Relaxed structures from a DFT study of Y in place of Zr paired with a vacancy of O at the 180° domain wall on (100) in polar orthorhombic (Pca21) ZrO2

They can include metastable forms and reference structures, such as a clean host or a free molecule. Learned potentials proposed many of the starting structures, and made any amorphous part.

The defect with the wall at one place (O127YZr63, charge +1), relaxed in r2SCAN+rVV10:
191
Lattice="5.0826 5.0604 0 -5.0826 5.0604 0 -0.0706 -0.079 42.0612" pbc="T T T"
Zr 0.075 4.954 0.176
Zr 0.075 10.014 0.177
O -2.808 5.815 0.612
O 2.275 5.815 0.611
O -1.261 3.431 1.271
O -1.261 8.492 1.271
O 1.28 3.616 1.375
O 1.28 8.676 1.375
O -0.475 0.781 1.968
O -0.476 5.841 1.968
Zr -2.445 4.921 2.466
Zr 2.637 4.921 2.466
Zr 0.052 2.575 2.795
Zr 0.052 7.636 2.795
O -3.114 6.669 3.268
O 1.969 6.669 3.268
O -1.195 3.959 3.876
O 3.887 3.959 3.876
O -3.742 3.94 4.018
O 1.341 3.94 4.018
O -0.61 1.587 4.565
O -0.61 6.648 4.565
Zr -2.475 2.571 5.085
Zr -2.475 7.632 5.085
Zr 0.067 4.922 5.418
Zr 0.067 9.983 5.418
O -3.159 5.913 5.933
O 1.924 5.913 5.933
O -1.201 3.547 6.487
O -1.201 8.607 6.487
O 1.341 3.551 6.656
O 1.34 8.611 6.656
O -0.622 0.852 7.198
O -0.622 5.913 7.198
Zr -2.476 4.925 7.715
Zr 2.607 4.925 7.715
Zr 0.063 2.571 8.044
Zr 0.063 7.631 8.044
O -3.166 6.641 8.575
O 1.917 6.641 8.575
O -1.204 3.943 9.115
O 3.879 3.943 9.116
O -3.745 3.948 9.287
O 1.337 3.948 9.287
O -0.623 1.582 9.838
O -0.622 6.643 9.838
Zr -2.481 2.57 10.343
Zr -2.481 7.63 10.343
Zr 0.063 4.923 10.673
Zr 0.063 9.983 10.672
O -3.161 5.909 11.208
O 1.922 5.909 11.207
O -1.207 3.554 11.75
O -1.207 8.615 11.75
O 1.334 3.542 11.908
O 1.334 8.602 11.908
O -0.606 0.841 12.494
O -0.606 5.901 12.495
Zr -2.483 4.923 12.969
Zr 2.599 4.923 12.969
Zr 0.065 2.577 13.299
Zr 0.065 7.638 13.299
O -3.126 6.675 13.817
O 1.957 6.676 13.815
O -1.223 3.923 14.391
O 3.86 3.923 14.392
O -3.765 3.98 14.509
O 1.316 3.98 14.508
O -0.505 1.635 15.181
O -0.503 6.697 15.18
Zr -2.494 2.559 15.586
Zr -2.493 7.621 15.587
Zr 0.075 4.905 15.909
Zr 0.078 9.965 15.91
O -2.833 5.765 16.339
O 2.241 5.764 16.338
O 1.231 3.334 17.076
O -1.311 3.657 17.084
O 1.231 8.394 17.077
O -1.311 8.72 17.086
O 0.227 0.7 17.827
O 0.221 5.761 17.827
Zr -2.706 4.899 18.203
Zr 2.372 4.901 18.202
Zr -0.127 2.556 18.524
Zr -0.127 7.615 18.524
O -2.116 6.684 18.998
O 2.967 6.686 18.992
O -3.938 3.965 19.644
O 1.143 3.967 19.641
O -1.398 3.929 19.776
O 3.683 3.92 19.777
O 0.507 1.605 20.355
O 0.506 6.671 20.359
Zr 2.395 2.57 20.813
Zr 2.4 7.626 20.815
Zr -0.134 4.918 21.148
Zr -0.135 9.967 21.139
O -2.001 5.918 21.705
O 3.078 5.898 21.683
O 1.133 3.555 22.231
O 1.133 8.604 22.247
O -1.412 3.542 22.398
O -1.406 8.595 22.432
O 0.562 0.844 22.956
O 0.539 5.911 23.004
Zr -2.687 4.924 23.429
Zr 2.408 4.928 23.452
Zr -0.128 2.551 23.748
Zr -0.138 7.642 23.806
O 3.125 6.613 24.349
O -1.947 6.592 24.445
O 1.129 3.918 24.83
O -3.97 3.95 24.859
O -1.44 3.924 24.98
O 3.653 3.946 25.054
O 0.58 1.63 25.615
O 0.597 6.637 25.715
Zr -2.663 2.565 26.113
Zr 2.406 2.617 26.131
Zr -0.233 4.886 26.26
Zr 4.94 4.956 26.419
O 3.092 5.975 27.037
O -1.739 6.061 27.117
O 1.103 3.93 27.541
O 1.161 8.681 27.464
O -1.393 3.582 27.631
O 3.643 3.625 27.632
O 0.63 0.951 28.16
Zr -2.68 4.922 28.78
Zr 2.568 4.881 28.855
Zr -0.114 2.614 29.082
Y -0.151 7.637 29.072
O 3.112 6.686 29.56
O -2.069 6.62 29.665
O 1.179 3.946 30.113
O -3.899 4.014 30.207
O -1.361 3.959 30.298
O 3.709 3.953 30.331
O 0.706 6.499 30.732
O 0.505 1.627 30.86
Zr 2.405 2.544 31.427
Zr -2.636 2.581 31.402
Zr -0.097 4.924 31.741
Zr -0.087 10.001 31.762
O 3.137 5.923 32.238
O -1.937 5.918 32.251
O 1.151 3.555 32.781
O 1.156 8.583 32.785
O -1.384 8.617 32.95
O -1.384 3.549 32.955
O 0.616 0.866 33.482
O 0.59 5.932 33.466
Zr 2.436 4.928 34.036
Zr -2.637 4.912 34.052
Zr -0.112 2.568 34.375
Zr -0.113 7.629 34.372
O -1.957 6.635 34.875
O 3.127 6.639 34.873
O -3.928 3.946 35.414
O 1.153 3.947 35.407
O -1.384 3.941 35.587
O 3.696 3.945 35.582
O 0.574 1.579 36.129
O 0.578 6.635 36.125
Zr -2.655 2.571 36.673
Zr 2.428 2.573 36.669
Zr -0.113 4.925 37.005
Zr -0.114 9.984 37.004
O -1.978 5.906 37.502
O 3.104 5.905 37.502
O 1.152 3.552 38.05
O 1.152 8.612 38.051
O -1.394 3.537 38.195
O -1.394 8.597 38.194
O 0.523 0.826 38.796
O 0.524 5.887 38.796
Zr -2.641 4.918 39.295
Zr 2.442 4.917 39.295
Zr -0.147 2.572 39.623
Zr -0.147 7.633 39.623
O -2.12 6.716 40.098
O 2.963 6.715 40.098
O -3.868 3.875 40.695
O 1.214 3.875 40.694
O -1.327 4.065 40.799
O 3.756 4.065 40.798
O 0.207 1.676 41.456
O 0.207 6.736 41.456
Zr -2.664 2.537 41.913
Zr 2.418 2.537 41.913

The defect with the wall at one place (O127YZr63, charge +1), relaxed in r2SCAN+rVV10:
191
Lattice="5.0826 5.0604 0 -5.0826 5.0604 0 -0.0706 -0.079 42.0612" pbc="T T T"
Zr 0.103 4.949 0.14
Zr 0.103 10.009 0.141
O -2.76 5.811 0.61
O 2.318 5.813 0.612
O -1.234 3.42 1.265
O -1.234 8.48 1.267
O 1.308 3.611 1.371
O 1.308 8.672 1.374
O -0.437 0.769 1.969
O -0.436 5.828 1.971
Zr -2.408 4.914 2.43
Zr 2.673 4.912 2.431
Zr 0.084 2.568 2.759
Zr 0.083 7.626 2.759
O -3.081 6.659 3.272
O 2.002 6.656 3.277
O -1.161 3.945 3.866
O 3.921 3.943 3.869
O -3.707 3.932 4.019
O 1.374 3.941 4.017
O -0.578 1.573 4.568
O -0.577 6.639 4.574
Zr -2.437 2.563 5.05
Zr -2.442 7.62 5.051
Zr 0.1 4.915 5.389
Zr 0.102 9.963 5.38
O -3.13 5.904 5.94
O 1.948 5.924 5.963
O -1.166 3.552 6.463
O -1.167 8.602 6.48
O 1.378 3.537 6.639
O 1.372 8.59 6.674
O -0.606 0.846 7.191
O -0.583 5.912 7.239
Zr -2.444 4.924 7.693
Zr 2.651 4.918 7.671
Zr 0.093 2.545 7.988
Zr 0.105 7.636 8.047
O -3.167 6.604 8.596
O 1.907 6.582 8.693
O -1.163 3.911 9.069
O 3.937 3.944 9.097
O 1.405 3.918 9.222
O -3.686 3.938 9.298
O -0.619 1.621 9.854
O -0.634 6.631 9.952
Zr -2.442 2.609 10.374
Zr -2.455 7.62 10.355
Zr 0.196 4.882 10.499
Zr -4.973 4.952 10.66
O -3.127 5.971 11.281
O 1.693 6.061 11.365
O -1.194 8.676 11.704
O -1.138 3.926 11.782
O -3.677 3.624 11.877
O 1.358 3.578 11.873
O -0.673 0.948 12.397
Zr 2.643 4.916 13.021
Zr -2.602 4.875 13.101
Zr 0.076 2.607 13.322
Y 0.115 7.63 13.311
O -3.158 6.676 13.804
O 2.028 6.608 13.911
O -1.218 3.933 14.354
O 3.862 4.005 14.446
O 1.323 3.95 14.541
O -3.746 3.943 14.576
O -0.754 6.483 14.961
O -0.547 1.616 15.099
Zr -2.485 7.633 15.642
Zr -2.444 2.534 15.669
Zr 0.057 4.916 15.981
Zr 0.048 9.993 16.002
O -3.18 5.918 16.481
O 1.892 5.912 16.496
O -1.189 3.548 17.022
O -1.195 8.575 17.024
O 1.345 3.542 17.199
O 1.345 8.612 17.197
O -0.662 0.86 17.719
O -0.636 5.928 17.7
Zr -2.475 4.921 18.279
Zr 2.597 4.904 18.294
Zr 0.07 2.559 18.615
Zr 0.072 7.621 18.613
O -3.175 6.626 19.118
O 1.909 6.621 19.121
O -1.192 3.938 19.647
O 3.889 3.938 19.654
O -3.735 3.93 19.834
O 1.345 3.927 19.837
O -0.626 1.565 20.36
O -0.631 6.621 20.354
Zr -2.47 2.562 20.916
Zr -2.469 7.619 20.919
Zr -5.008 4.918 21.243
Zr 0.073 4.92 21.245
O -3.16 5.905 21.75
O 1.922 5.907 21.75
O -1.19 3.542 22.286
O -1.189 8.601 22.287
O 1.351 3.543 22.466
O 1.35 8.603 22.465
O -0.613 0.848 23.003
O -0.614 5.91 23.003
Zr -2.466 4.913 23.546
Zr 2.617 4.914 23.545
Zr 0.082 2.559 23.874
Zr 0.082 7.621 23.875
O -3.143 6.637 24.379
O 1.939 6.638 24.379
O -1.185 3.934 24.923
O 3.897 3.935 24.924
O -3.728 3.939 25.088
O 1.355 3.939 25.088
O -0.586 1.581 25.661
O -0.587 6.641 25.661
Zr -2.459 2.565 26.173
Zr -2.46 7.625 26.173
Zr -4.991 4.912 26.502
Zr 0.091 4.912 26.501
O -3.099 5.87 26.988
O 1.984 5.87 26.988
O -1.194 3.561 27.564
O -1.194 8.621 27.564
O 1.345 3.511 27.689
O 1.345 8.571 27.689
O -0.475 0.793 28.35
O -0.475 5.853 28.35
Zr -2.463 4.926 28.79
Zr 2.619 4.926 28.79
Zr 0.112 2.581 29.112
Zr 0.112 7.641 29.112
O -2.811 6.782 29.511
O 2.272 6.782 29.511
O -1.278 3.825 30.255
O 3.804 3.824 30.255
O -3.82 4.149 30.257
O 1.263 4.149 30.257
O 0.252 1.721 31.001
O 0.252 6.781 31.001
Zr -2.668 2.581 31.404
Zr 2.414 2.581 31.404
Zr -0.093 4.926 31.726
Zr -0.093 9.986 31.726
O -2.084 5.851 32.16
O 2.998 5.851 32.16
O 1.181 3.51 32.825
O 1.181 8.57 32.825
O -1.362 3.559 32.943
O -1.362 8.619 32.943
O 0.537 0.808 33.528
O 0.537 5.868 33.528
Zr -2.648 4.911 34.012
Zr 2.435 4.911 34.013
Zr -0.1 2.565 34.344
Zr -0.1 7.626 34.344
O -1.98 6.647 34.845
O 3.103 6.647 34.845
O -3.912 3.94 35.427
O 1.171 3.94 35.427
O -1.371 3.94 35.576
O 3.711 3.94 35.577
O 0.571 1.583 36.145
O 0.571 6.643 36.145
Zr -2.641 2.563 36.635
Zr 2.442 2.563 36.635
Zr -0.094 4.911 36.971
Zr -0.094 9.971 36.971
O -1.967 5.894 37.495
O 3.116 5.894 37.495
O 1.176 3.543 38.055
O 1.176 8.603 38.055
O -1.372 3.523 38.187
O -1.372 8.584 38.187
O 0.543 0.811 38.803
O 0.544 5.872 38.803
Zr -2.618 4.909 39.257
Zr 2.465 4.91 39.258
Zr -0.118 2.564 39.589
Zr -0.118 7.625 39.589
O -2.089 6.703 40.097
O 2.995 6.702 40.099
O -3.843 3.87 40.693
O 1.24 3.871 40.693
O -1.304 4.053 40.793
O 3.779 4.053 40.794
O 0.25 1.671 41.456
O 0.246 6.732 41.456
Zr -2.636 2.533 41.877
Zr 2.448 2.533 41.877

The defect with the wall at one place (O127YZr63, charge +1), relaxed in r2SCAN+rVV10:
191
Lattice="5.0826 5.0604 0 -5.0826 5.0604 0 -0.0706 -0.079 42.0612" pbc="T T T"
Zr 0.074 4.954 0.167
Zr 0.074 10.014 0.167
O -2.802 5.816 0.614
O 2.281 5.815 0.613
O -1.263 3.429 1.272
O -1.263 8.49 1.272
O 1.278 3.617 1.376
O 1.278 8.677 1.376
O -0.473 0.778 1.971
O -0.473 5.839 1.971
Zr -2.445 4.921 2.456
Zr 2.638 4.921 2.456
Zr 0.051 2.575 2.785
Zr 0.051 7.636 2.785
O -3.114 6.668 3.271
O 1.969 6.668 3.271
O -1.197 3.957 3.876
O 3.886 3.957 3.877
O -3.743 3.941 4.019
O 1.339 3.941 4.018
O -0.611 1.588 4.568
O -0.611 6.648 4.568
Zr -2.476 2.57 5.074
Zr -2.476 7.631 5.074
Zr 0.065 4.921 5.408
Zr 0.065 9.981 5.408
O -3.161 5.913 5.936
O 1.922 5.913 5.936
O -1.204 3.549 6.487
O -1.204 8.609 6.487
O 1.338 3.549 6.656
O 1.338 8.609 6.656
O -0.624 0.852 7.202
O -0.624 5.912 7.202
Zr -2.479 4.926 7.704
Zr 2.604 4.926 7.705
Zr 0.059 2.572 8.034
Zr 0.059 7.633 8.034
O -3.17 6.64 8.579
O 1.913 6.641 8.579
O -1.208 3.942 9.116
O 3.875 3.943 9.117
O -3.749 3.95 9.287
O 1.333 3.95 9.286
O -0.626 1.584 9.842
O -0.626 6.644 9.842
Zr -2.485 2.57 10.332
Zr -2.485 7.63 10.333
Zr 0.057 4.921 10.661
Zr 0.058 9.984 10.664
O -3.164 5.91 11.211
O 1.916 5.91 11.21
O -1.213 3.557 11.751
O -1.213 8.617 11.752
O 1.328 3.54 11.906
O 1.329 8.602 11.909
O -0.611 0.842 12.499
O -0.611 5.902 12.498
Zr -2.487 4.925 12.96
Zr 2.592 4.927 12.957
Zr 0.058 2.581 13.292
Zr 0.061 7.637 13.288
O -3.132 6.677 13.819
O 1.955 6.681 13.815
O -1.227 3.923 14.394
O 3.854 3.925 14.395
O -3.771 3.984 14.511
O 1.308 3.988 14.503
O -0.512 1.631 15.191
O -0.505 6.699 15.183
Zr -2.5 2.558 15.581
Zr -2.5 7.627 15.573
Zr 0.071 4.911 15.909
Zr 0.064 9.954 15.896
O -2.839 5.778 16.346
O 2.233 5.759 16.336
O 1.224 3.329 17.059
O -1.317 3.669 17.074
O 1.225 8.392 17.081
O -1.312 8.703 17.101
O 0.228 0.686 17.832
O 0.224 5.774 17.864
Zr -2.736 4.907 18.187
Zr 2.369 4.904 18.2
Zr -0.133 2.539 18.49
Zr -0.134 7.633 18.552
O 2.967 6.672 18.994
O -2.095 6.654 19.091
O 1.133 3.945 19.601
O -3.962 3.974 19.64
O -1.435 3.906 19.705
O 3.661 3.931 19.777
O 0.5 1.669 20.379
O 0.527 6.667 20.48
Zr 2.403 7.625 20.845
Zr 2.383 2.623 20.858
Zr -0.242 4.873 20.992
Zr 4.936 4.946 21.155
O 3.053 5.952 21.739
O -1.822 6.022 21.789
O 1.161 8.669 22.213
O 1.094 3.917 22.288
O -1.396 3.577 22.362
O -1.442 8.671 22.358
O 0.592 0.924 22.91
Zr -2.687 4.918 23.507
Zr 2.567 4.874 23.582
Zr -0.115 2.612 23.815
Y -0.139 7.644 23.812
O 3.101 6.684 24.281
O -2.068 6.62 24.376
O 1.184 3.946 24.848
O -3.896 4.015 24.947
O -1.359 3.953 25.029
O 3.712 3.951 25.064
O 0.705 6.499 25.469
O 0.508 1.627 25.593
Zr -2.633 2.577 26.134
Zr 2.41 2.54 26.154
Zr -0.091 4.917 26.472
Zr -0.081 9.998 26.496
O -1.933 5.915 26.978
O 3.143 5.922 26.969
O 1.158 3.548 27.512
O 1.163 8.578 27.519
O -1.378 3.548 27.689
O -1.378 8.616 27.684
O 0.626 0.863 28.212
O 0.598 5.927 28.195
Zr -2.63 4.909 28.785
Zr 2.441 4.924 28.769
Zr -0.102 2.564 29.106
Zr -0.104 7.625 29.103
O -1.943 6.626 29.61
O 3.142 6.63 29.608
O -3.921 3.943 30.145
O 1.16 3.943 30.138
O -1.377 3.931 30.328
O 3.702 3.934 30.324
O 0.594 1.57 30.849
O 0.599 6.627 30.844
Zr -2.646 2.564 31.41
Zr 2.437 2.567 31.406
Zr -0.104 4.925 31.735
Zr -0.106 9.983 31.733
O -1.951 5.914 32.242
O 3.131 5.913 32.242
O 1.157 3.547 32.776
O 1.157 8.606 32.777
O -1.383 3.55 32.959
O -1.383 8.61 32.958
O 0.587 0.856 33.488
O 0.587 5.918 33.487
Zr -2.649 4.921 34.036
Zr 2.434 4.92 34.037
Zr -0.113 2.564 34.364
Zr -0.112 7.625 34.364
O -1.962 6.638 34.875
O 3.121 6.637 34.875
O -3.93 3.941 35.413
O 1.153 3.94 35.412
O -1.388 3.943 35.587
O 3.695 3.943 35.587
O 0.573 1.576 36.134
O 0.573 6.636 36.134
Zr -2.656 2.57 36.663
Zr 2.427 2.57 36.663
Zr -0.115 4.921 36.995
Zr -0.115 9.981 36.996
O -1.978 5.904 37.506
O 3.104 5.904 37.506
O 1.152 3.552 38.052
O 1.152 8.612 38.052
O -1.395 3.534 38.196
O -1.395 8.595 38.196
O 0.524 0.824 38.801
O 0.524 5.884 38.801
Zr -2.642 4.916 39.286
Zr 2.441 4.916 39.285
Zr -0.146 2.571 39.614
Zr -0.146 7.631 39.614
O -2.117 6.713 40.102
O 2.966 6.713 40.102
O -3.87 3.875 40.696
O 1.213 3.875 40.696
O -1.329 4.062 40.8
O 3.754 4.062 40.8
O 0.213 1.676 41.459
O 0.213 6.737 41.459
Zr -2.665 2.538 41.903
Zr 2.417 2.538 41.903

The defect with the wall at one place (O127YZr63, charge +1), relaxed in r2SCAN+rVV10:
191
Lattice="5.0826 5.0604 0 -5.0826 5.0604 0 -0.0706 -0.079 42.0612" pbc="T T T"
Zr 0.076 4.955 0.167
Zr 0.076 10.015 0.168
O -2.8 5.816 0.615
O 2.282 5.816 0.615
O -1.26 3.43 1.273
O -1.26 8.49 1.273
O 1.28 3.617 1.377
O 1.28 8.677 1.377
O -0.471 0.778 1.972
O -0.471 5.839 1.972
Zr -2.442 4.92 2.457
Zr 2.641 4.92 2.457
Zr 0.054 2.575 2.786
Zr 0.053 7.635 2.786
O -3.112 6.666 3.273
O 1.971 6.667 3.273
O -1.194 3.956 3.877
O 3.888 3.955 3.877
O -3.74 3.939 4.021
O 1.342 3.939 4.021
O -0.609 1.586 4.569
O -0.609 6.646 4.569
Zr -2.473 2.568 5.076
Zr -2.473 7.629 5.077
Zr 0.067 4.919 5.41
Zr 0.068 9.98 5.41
O -3.16 5.912 5.94
O 1.923 5.912 5.94
O -1.201 3.546 6.488
O -1.201 8.607 6.488
O 1.341 3.548 6.661
O 1.341 8.608 6.661
O -0.624 0.85 7.202
O -0.624 5.91 7.202
Zr -2.476 4.923 7.708
Zr 2.607 4.923 7.708
Zr 0.061 2.568 8.036
Zr 0.061 7.628 8.037
O -3.172 6.633 8.585
O 1.911 6.633 8.585
O -1.205 3.937 9.117
O 3.877 3.937 9.118
O -3.746 3.943 9.296
O 1.336 3.943 9.295
O -0.631 1.576 9.839
O -0.631 6.636 9.839
Zr -2.482 2.564 10.338
Zr -2.483 7.624 10.338
Zr 0.057 4.918 10.665
Zr 0.058 9.979 10.666
O -3.174 5.912 11.222
O 1.907 5.913 11.222
O -1.21 3.552 11.751
O -1.21 8.612 11.752
O 1.331 3.54 11.925
O 1.331 8.601 11.927
O -0.63 0.849 12.482
O -0.628 5.909 12.483
Zr -2.487 4.923 12.968
Zr 2.594 4.925 12.964
Zr 0.055 2.569 13.298
Zr 0.058 7.627 13.296
O -3.166 6.644 13.852
O 1.915 6.644 13.851
O -1.214 3.933 14.387
O 3.867 3.931 14.388
O -3.756 3.954 14.549
O 1.324 3.958 14.543
O -0.614 1.585 15.144
O -0.614 6.647 15.148
Zr -2.488 2.568 15.597
Zr -2.488 7.633 15.591
Zr 0.061 4.913 15.928
Zr 0.049 9.958 15.923
O -3.152 5.888 16.462
O 1.951 5.874 16.456
O -1.227 3.582 17.02
O -1.22 8.617 17.038
O 1.32 3.508 17.127
O 1.302 8.564 17.147
O -0.522 0.783 17.842
O -0.512 5.858 17.888
Zr 2.583 4.933 18.211
Zr -2.527 4.951 18.205
Zr 0.094 2.568 18.51
Zr 0.09 7.655 18.578
O -2.869 6.789 19.008
O 2.176 6.776 18.981
O -1.35 3.797 19.657
O 3.759 3.799 19.732
O -3.878 4.179 19.698
O 1.213 4.154 19.662
O 0.21 1.818 20.502
O 0.316 6.756 20.672
Zr 2.32 2.647 20.881
Zr 2.364 7.635 20.873
Zr -0.238 4.856 21.005
Zr 4.951 4.967 21.163
O -2.045 5.941 21.632
O 2.959 5.917 21.693
O 1.177 8.671 22.241
O 1.097 3.867 22.313
O -1.428 8.675 22.338
O -1.387 3.622 22.385
O 0.509 0.882 22.957
Zr -2.703 4.93 23.503
Zr 2.576 4.871 23.569
Zr -0.124 2.621 23.823
Y -0.116 7.666 23.808
O -2.071 6.648 24.313
O 3.061 6.702 24.258
O 1.184 3.973 24.851
O -3.891 4.031 24.959
O -1.361 3.957 25.035
O 3.718 3.961 25.058
O 0.677 6.53 25.494
O 0.51 1.643 25.595
Zr -2.639 2.585 26.136
Zr 2.415 2.555 26.143
Zr -0.09 4.926 26.469
Zr -0.08 10.007 26.497
O -1.946 5.922 26.957
O 3.14 5.928 26.961
O 1.165 3.551 27.508
O 1.164 8.585 27.524
O -1.377 3.559 27.691
O -1.376 8.622 27.678
O 0.619 0.867 28.214
O 0.593 5.927 28.201
Zr -2.631 4.917 28.783
Zr 2.442 4.93 28.767
Zr -0.102 2.572 29.104
Zr -0.102 7.631 29.101
O -1.945 6.636 29.602
O 3.139 6.638 29.603
O -3.919 3.951 30.144
O 1.162 3.95 30.136
O -1.377 3.938 30.326
O 3.704 3.941 30.32
O 0.593 1.578 30.848
O 0.597 6.635 30.844
Zr -2.645 2.571 31.408
Zr 2.438 2.573 31.404
Zr -0.103 4.931 31.733
Zr -0.105 9.99 31.732
O -1.952 5.92 32.238
O 3.13 5.918 32.239
O 1.159 3.552 32.774
O 1.158 8.611 32.776
O -1.382 3.556 32.957
O -1.382 8.615 32.955
O 0.587 0.861 33.486
O 0.588 5.922 33.486
Zr -2.648 4.925 34.035
Zr 2.435 4.924 34.035
Zr -0.111 2.569 34.363
Zr -0.111 7.63 34.363
O -1.961 6.642 34.873
O 3.122 6.642 34.873
O -3.928 3.945 35.411
O 1.155 3.944 35.41
O -1.386 3.947 35.586
O 3.697 3.947 35.585
O 0.573 1.58 36.133
O 0.574 6.641 36.133
Zr -2.654 2.573 36.662
Zr 2.429 2.573 36.661
Zr -0.113 4.925 36.995
Zr -0.113 9.985 36.995
O -1.977 5.907 37.504
O 3.106 5.908 37.505
O 1.153 3.555 38.051
O 1.153 8.615 38.051
O -1.393 3.537 38.196
O -1.393 8.597 38.196
O 0.526 0.827 38.8
O 0.526 5.887 38.8
Zr -2.64 4.918 39.285
Zr 2.443 4.918 39.285
Zr -0.144 2.573 39.614
Zr -0.145 7.633 39.614
O -2.115 6.714 40.102
O 2.968 6.714 40.102
O -3.867 3.877 40.696
O 1.215 3.877 40.696
O -1.327 4.063 40.8
O 3.756 4.063 40.8
O 0.215 1.677 41.458
O 0.215 6.737 41.458
Zr -2.663 2.538 41.904
Zr 2.419 2.538 41.904

The defect with the wall at one place (O127YZr63, charge +1), relaxed in r2SCAN+rVV10:
191
Lattice="5.0826 5.0604 0 -5.0826 5.0604 0 -0.0706 -0.079 42.0612" pbc="T T T"
Zr 0.071 4.95 0.169
Zr 0.071 10.01 0.169
O -2.808 5.809 0.617
O 2.274 5.809 0.616
O -1.269 3.422 1.275
O -1.269 8.483 1.275
O 1.272 3.61 1.38
O 1.272 8.67 1.38
O -0.48 0.771 1.973
O -0.48 5.832 1.973
Zr -2.452 4.913 2.458
Zr 2.63 4.913 2.458
Zr 0.042 2.568 2.787
Zr 0.042 7.629 2.787
O -3.125 6.659 3.275
O 1.958 6.659 3.275
O -1.208 3.948 3.879
O 3.875 3.948 3.879
O -3.754 3.932 4.024
O 1.329 3.932 4.024
O -0.624 1.578 4.57
O -0.624 6.638 4.57
Zr -2.489 2.559 5.077
Zr -2.489 7.62 5.077
Zr 0.05 4.911 5.411
Zr 0.05 9.971 5.411
O -3.179 5.905 5.942
O 1.904 5.905 5.942
O -1.22 3.538 6.489
O -1.22 8.598 6.489
O 1.321 3.539 6.665
O 1.321 8.6 6.665
O -0.647 0.842 7.202
O -0.647 5.902 7.203
Zr -2.498 4.915 7.71
Zr 2.585 4.915 7.71
Zr 0.037 2.56 8.037
Zr 0.037 7.62 8.037
O -3.199 6.622 8.588
O 1.883 6.621 8.589
O -1.231 3.927 9.118
O 3.852 3.927 9.118
O -3.772 3.932 9.302
O 1.311 3.932 9.303
O -0.663 1.564 9.837
O -0.663 6.625 9.837
Zr -2.511 2.552 10.341
Zr -2.51 7.612 10.341
Zr 0.027 4.909 10.667
Zr 0.027 9.97 10.667
O -3.214 5.907 11.229
O 1.867 5.91 11.231
O -1.241 8.604 11.749
O -1.242 3.543 11.751
O 1.299 3.534 11.939
O 1.3 8.594 11.939
O -0.677 0.845 12.475
O -0.677 5.903 12.475
Zr -2.521 4.914 12.971
Zr 2.561 4.914 12.972
Zr 0.015 2.558 13.299
Zr 0.017 7.615 13.297
O -3.227 6.619 13.865
O 1.855 6.614 13.875
O -1.253 3.918 14.386
O 3.83 3.916 14.38
O -3.795 3.933 14.57
O 1.289 3.938 14.576
O -0.688 1.554 15.119
O -0.685 6.618 15.12
Zr 2.549 2.549 15.6
Zr -2.533 2.552 15.604
Zr 0.008 4.907 15.937
Zr 0.009 9.96 15.925
O -3.234 5.899 16.498
O 1.844 5.917 16.533
O -1.261 3.55 17.015
O -1.261 8.608 17.006
O 1.274 3.517 17.195
O 1.28 8.572 17.199
O -0.693 0.845 17.778
O -0.689 5.897 17.796
Zr -2.547 4.919 18.23
Zr 2.555 4.893 18.23
Zr 0.001 2.554 18.557
Zr 0.014 7.62 18.581
O -3.285 6.617 19.138
O 1.833 6.56 19.254
O -1.275 3.888 19.648
O 3.84 3.902 19.612
O -3.777 3.935 19.757
O 1.292 3.944 19.779
O -0.608 6.683 20.535
O -0.741 1.617 20.563
Zr -2.592 2.579 20.897
Zr 2.574 2.575 20.89
Zr 0.049 4.839 21.099
Zr -4.933 4.97 21.168
O -2.951 5.829 21.605
O 1.541 5.984 22.072
O 3.74 3.842 22.226
O 1.224 3.389 22.344
O 1.285 8.551 22.292
O -1.261 3.882 22.403
O 0.191 0.697 23.131
Zr -2.76 4.947 23.552
Zr 2.546 4.87 23.58
Zr -0.103 2.578 23.84
Y -0.035 7.64 23.78
O -2.028 6.678 24.177
O 3.031 6.74 24.21
O 1.198 4.004 24.853
O -3.874 4.016 24.995
O -1.34 3.931 25.057
O 3.742 3.928 25.076
O 0.671 6.555 25.531
O 0.59 1.635 25.592
Zr -2.626 2.583 26.141
Zr 2.458 2.575 26.134
Zr -0.073 4.925 26.468
Zr -0.064 9.995 26.494
O -1.931 5.927 26.927
O 3.165 5.925 26.947
O 1.199 3.547 27.498
O 1.186 8.585 27.536
O -1.354 3.568 27.702
O -1.351 8.626 27.693
O 0.632 0.864 28.217
O 0.611 5.918 28.213
Zr -2.617 4.919 28.782
Zr 2.461 4.928 28.769
Zr -0.083 2.571 29.102
Zr -0.08 7.629 29.106
O -1.928 6.635 29.598
O 3.157 6.637 29.601
O 1.182 3.947 30.135
O -3.898 3.952 30.149
O -1.358 3.936 30.331
O 3.722 3.938 30.327
O 0.608 1.577 30.851
O 0.614 6.635 30.851
Zr -2.627 2.571 31.41
Zr 2.454 2.571 31.404
Zr -0.089 4.929 31.734
Zr -0.09 9.989 31.733
O -1.937 5.917 32.239
O 3.145 5.917 32.242
O 1.173 3.55 32.774
O 1.172 8.609 32.778
O -1.368 3.554 32.961
O -1.369 8.614 32.959
O 0.6 0.859 33.49
O 0.599 5.919 33.491
Zr -2.637 4.922 34.037
Zr 2.446 4.921 34.036
Zr -0.101 2.566 34.364
Zr -0.101 7.627 34.364
O -1.952 6.639 34.876
O 3.131 6.639 34.876
O -3.92 3.942 35.413
O 1.163 3.941 35.412
O -1.379 3.943 35.588
O 3.704 3.944 35.588
O 0.58 1.577 36.137
O 0.58 6.637 36.137
Zr -2.648 2.57 36.663
Zr 2.434 2.57 36.663
Zr -0.109 4.921 36.996
Zr -0.109 9.982 36.996
O -1.974 5.903 37.508
O 3.109 5.903 37.508
O 1.156 3.55 38.053
O 1.156 8.61 38.053
O -1.39 3.533 38.198
O -1.39 8.593 38.198
O 0.527 0.822 38.803
O 0.527 5.882 38.803
Zr -2.64 4.913 39.286
Zr 2.443 4.913 39.286
Zr -0.145 2.568 39.615
Zr -0.145 7.628 39.615
O -2.116 6.71 40.105
O 2.966 6.709 40.105
O -3.87 3.872 40.697
O 1.212 3.872 40.697
O -1.329 4.058 40.803
O 3.753 4.058 40.802
O 0.212 1.672 41.461
O 0.213 6.733 41.461
Zr -2.669 2.532 41.905
Zr 2.413 2.532 41.904
